Relaxed surfaces of SiZnLa2N4 (I-4)

Miller indices refer to the conventional cell with roughly a = 5.5 Å, c = 7.2 Å. A slab's termination, or an adsorbate's site, needn't be the most stable one. Unless it was free, the lattice is the bulk crystal's, which may come from another functional.

A (101) slab (12 La, 24 N, 6 Si and 6 Zn atoms), relaxed in r2SCAN with the first 18 atoms held:
48
Lattice="5.6009 0 0 0 9.0344 0 0 0 28.824" pbc="T T F"
N 3.742 3.244 12.215
N 0.942 7.761 12.215
La 0 1.744 12.614
La 2.8 6.261 12.614
N 1.558 4.38 13.496
N 4.358 8.897 13.496
Si 2.8 3.135 13.712
Si 0 7.652 13.712
N 1.859 1.703 14.165
N 4.659 6.22 14.165
Zn 2.8 0.008 14.811
Zn 0 4.525 14.811
N 4.043 3.212 14.974
N 1.243 7.729 14.974
La 0 1.399 15.91
La 2.8 5.916 15.91
N 0.942 4.289 16.609
N 3.742 8.806 16.609
N 0.736 2.277 7.772
La 0.343 4.516 7.926
La 2.647 0.983 8.254
N 1.755 7.995 9.062
Si 0.022 2.075 9.387
N 4.705 3.588 9.483
Si 2.582 6.644 9.602
N 1.781 5.161 9.774
N 4.572 0.79 9.865
Zn 5.588 8.104 10.281
N 1.467 1.981 10.395
Zn 2.862 3.493 10.43
N 4.037 6.754 10.441
La 5.537 4.929 11.507
La 2.82 0.345 11.597
La 2.776 2.489 17.154
La 0.031 7.2 17.339
N 1.318 0.394 17.871
N 2.376 6.83 18.017
Si 2.806 8.499 18.063
N 4.852 2.734 18.313
Si 0.421 4.03 18.268
Zn 5.357 0.928 18.92
N 1.924 3.612 19.085
N 5.391 5.399 19.197
N 3.933 8.735 19.389
Zn 1.843 5.752 19.608
La 3.707 3.629 20.412
La 4.586 7.038 20.823
N 2.971 5.667 21.202

A (110) slab (12 La, 24 N, 6 Si and 6 Zn atoms), relaxed in r2SCAN with the first 20 atoms held:
48
Lattice="7.0887 0 0 0 7.9209 0 0 0 27.5213" pbc="T T F"
Zn 1.772 1.98 11.78
La 5.317 1.98 11.78
La 1.772 5.941 11.78
Zn 5.317 5.941 11.78
N 2.702 3.747 12.216
N 6.246 7.708 12.216
N 0.843 1.545 13.548
N 4.387 5.505 13.548
Si 0 0 13.761
La 3.544 0 13.761
La 0 3.96 13.761
Si 3.544 3.96 13.761
N 4.387 2.416 13.974
N 0.843 6.376 13.974
N 6.246 0.213 15.305
N 2.702 4.174 15.305
La 1.772 1.98 15.741
Zn 5.317 1.98 15.741
Zn 1.772 5.941 15.741
La 5.317 5.941 15.741
La 5.426 5.851 8.255
Zn 4.82 1.822 8.433
N 2.949 1.14 8.681
N 5.226 3.573 9.073
N 5.434 0.157 9.27
N 0.454 5.283 9.268
La 0.77 0.307 9.448
La 2.664 3.712 9.454
N 3.532 6.115 9.663
Si 3.725 7.851 9.755
Si 6.739 3.908 9.965
N 0.608 2.471 10.124
N 2.997 0.345 11.332
N 6.337 4.31 11.581
N 6.337 3.61 15.94
N 2.997 7.576 16.19
N 0.608 5.45 17.398
Si 6.739 4.013 17.556
Si 3.725 0.07 17.766
N 3.532 1.806 17.859
La 2.664 4.209 18.067
La 0.77 7.614 18.073
N 0.454 2.638 18.254
N 5.434 7.764 18.251
N 5.226 4.348 18.449
N 2.949 6.781 18.84
Zn 4.82 6.098 19.089
La 5.426 2.07 19.266

A (101) slab (12 La, 24 N, 6 Si and 6 Zn atoms), relaxed in r2SCAN with the first 16 atoms held:
48
Lattice="5.3148 0 0 -0.5875 9.5206 0 0 0 28.1244" pbc="T T F"
N 0.586 1.471 12.215
N 2.95 6.231 12.215
La 0.881 3.841 12.614
La 3.245 8.602 12.614
N 3.135 3.776 13.496
N 0.184 8.537 13.496
Si 1.175 0.728 13.712
Si 3.539 5.489 13.712
N 2.888 0.683 14.165
N -0.063 5.443 14.165
Zn 3.832 2.376 14.811
Zn 0.881 7.136 14.811
N 0.454 1.744 14.974
N 2.818 6.504 14.974
La 1.175 4.023 15.91
La 3.539 8.784 15.91
La 3.621 2.409 7.814
N 0.187 4.196 7.757
N 3.446 0.071 7.972
La 0.19 6.449 8.094
N 2.251 6.895 9.145
Si 2.915 8.527 9.329
Si 0.639 3.682 9.36
N 5.151 2.137 9.528
N 2.322 3.534 9.815
N 4.555 8.301 9.912
Zn 0.786 0.542 10.297
Zn 3.206 5.361 10.272
N -0.056 4.926 10.437
N 2.077 9.349 10.66
La 3.486 2.115 11.294
La 0.651 7.043 11.335
N 3.41 3.32 16.661
N 0.458 8.071 16.664
La 1.655 1.018 16.924
La 4.021 5.782 16.927
N 0.457 2.945 18.34
Si 4.004 2.993 18.29
N 2.822 7.702 18.341
Si 1.054 7.752 18.294
N 3.351 1.479 18.831
N 0.4 6.242 18.847
Zn 1.366 4.575 19.061
Zn 3.731 9.334 19.064
N 3.332 4.377 19.203
N 0.384 9.141 19.2
La 1.495 1.56 20.238
La 3.85 6.321 20.241

A (211) slab (20 La, 40 N, 10 Si and 10 Zn atoms), relaxed in r2SCAN with the first 28 atoms held:
80
Lattice="9.0344 0 0 -2.0898 10.4222 0 0 0 27.4485" pbc="T T F"
Si 3.472 0.696 11.953
Si 2.427 5.907 11.953
N 2.505 4.176 12.323
N 1.46 9.387 12.323
La 6.599 1.623 12.543
La 5.554 6.834 12.543
La 0.691 2.549 13.134
La -0.354 7.76 13.134
N 5.513 4.527 13.277
N 4.468 9.738 13.277
N 0.2 0.042 13.383
N -0.845 5.253 13.383
N 3.582 1.453 13.552
N 2.537 6.664 13.552
Zn 3.818 3.476 13.724
Zn 2.773 8.687 13.724
Si 6.945 4.402 14.315
Si 5.9 9.614 14.315
N 7.022 2.671 14.685
N 5.977 7.882 14.685
La 2.082 0.118 14.905
La 1.037 5.329 14.905
La 5.208 1.044 15.496
La 4.164 6.255 15.496
N 0.996 3.022 15.639
N -0.049 8.233 15.639
N 3.672 3.748 15.744
N 2.628 8.959 15.744
La 6.097 4.583 7.788
La 5.182 9.88 7.885
N -0.695 7.647 8.556
N 0.102 3.222 8.691
N 3.987 4.573 8.705
La 0.498 5.676 8.757
N 3.001 9.74 8.794
N 6.394 2.676 8.875
N 5.461 7.867 8.857
Zn 5.206 1.193 9.223
Zn 4.163 6.436 9.183
Si 7.953 2.337 9.63
Si 6.978 7.365 9.605
La 0.625 9.067 9.842
N 7.877 0.554 9.914
La 2.02 2.947 9.923
N 6.902 5.62 9.929
La 5.079 3.995 10.848
La 4.023 9.114 10.845
N 2.003 0.865 10.983
N 0.967 6.18 10.973
N 4.696 1.504 11.064
N 3.759 6.591 11.081
N 7.225 8.209 11.143
N 8.215 2.953 11.273
Zn -1.87 10.262 11.287
Zn -0.729 4.983 11.402
Zn 7.273 7.15 15.947
N 5.852 10.375 15.944
Zn 8.365 1.98 16.002
N 6.98 5.131 15.969
Si 2.372 2.999 16.67
Si 1.418 8.117 16.655
N 1.624 6.426 16.865
N 2.559 1.336 17.266
La 4.609 8.994 17.49
La 5.564 3.638 17.56
La -0.43 5.138 17.91
N 4.385 6.461 18.016
N 6.907 7.508 18.01
La -0.981 9.43 17.993
N 5.749 1.05 18.051
N 8.045 2.747 18.094
Zn 3.97 0.258 18.184
Zn 2.742 5.576 18.186
N 1.273 8.875 18.222
N 2.019 3.814 18.257
Si 7.34 1.294 18.542
Si 5.913 6.356 18.66
N 8.384 0.207 19.205
N 6.546 4.96 19.235
La 1.087 2.121 19.299

A (103) slab (20 La, 40 N, 10 Si and 10 Zn atoms), relaxed in r2SCAN with the first 30 atoms held:
80
Lattice="9.5387 0 0 -3.2887 10.7081 0 0 0 26.5255" pbc="T T F"
N 3.911 5.116 11.337
N 2.267 10.47 11.337
Si 5.595 4.648 11.63
Si 3.951 10.002 11.63
N 8.017 0.833 12.04
N 6.373 6.187 12.04
La 0.826 0.254 12.174
La -0.818 5.608 12.174
N 1.72 2.473 12.547
N 0.076 7.827 12.547
La 3.951 1.213 12.718
La 2.307 6.568 12.718
N 5.444 3.301 12.772
N 3.8 8.655 12.772
Zn 7.076 2.173 13.263
Zn 5.432 7.527 13.263
N -1.022 3.601 13.514
N -2.666 8.955 13.514
Si 0.662 3.133 13.807
Si -0.982 8.487 13.807
N 1.44 4.672 14.218
N -0.204 10.026 14.218
La 3.787 4.093 14.351
La 2.143 9.447 14.351
N 6.326 0.958 14.724
N 4.682 6.312 14.724
N 0.511 1.786 14.95
La 6.912 5.052 14.896
N -1.133 7.14 14.95
La 5.268 10.407 14.896
La 1.621 3.112 7.666
La -0.52 8.79 8.032
N 1.201 5.2 8.126
N 5.135 5.189 8.118
N 3.644 0.179 8.152
N 0.826 1.129 8.806
N 7.24 1.43 8.777
La 5.279 2.898 8.778
Zn 6.852 5.488 8.899
Zn 8.784 0.112 8.972
La 2.585 10.177 8.976
La 3.442 6.194 9.194
N 1.254 7.896 9.209
Si 2.485 0.799 9.323
Si 0.508 6.226 9.345
N -1.208 6.67 9.345
N 2.993 2.463 9.615
N 4.814 9.35 10.173
La 8.454 2.607 10.425
N 6.684 4.036 10.402
N -0.948 10.147 10.469
La 6.829 8.077 10.729
N 1.082 5.461 10.812
Zn 2.366 3.754 11.053
Zn 0.687 9.027 11.055
Zn 2.093 0.702 15.208
Zn 0.595 6.07 15.377
N 3.634 1.951 15.461
N 1.999 7.393 15.946
Si 5.263 1.562 15.986
Si 3.716 6.972 16.032
N 5.921 3.12 16.437
N 4.39 8.529 16.481
La 8.324 2.789 16.825
La 6.655 7.824 16.765
N -2.104 10.052 16.753
La 0.163 9.399 17.017
N 5.137 0.191 17.082
La 2.32 3.178 17.162
N 3.712 5.642 17.285
N 7.164 5.447 17.426
Zn 3.558 10.093 17.376
N 8.336 0.611 17.522
Zn 5.35 4.646 17.46
N 0.448 4.862 17.47
Si 0.451 0.497 17.732
Si -0.836 5.882 17.844
La 1.928 6.666 18.331
N -0.408 7.416 18.325
N 1.211 1.779 18.406
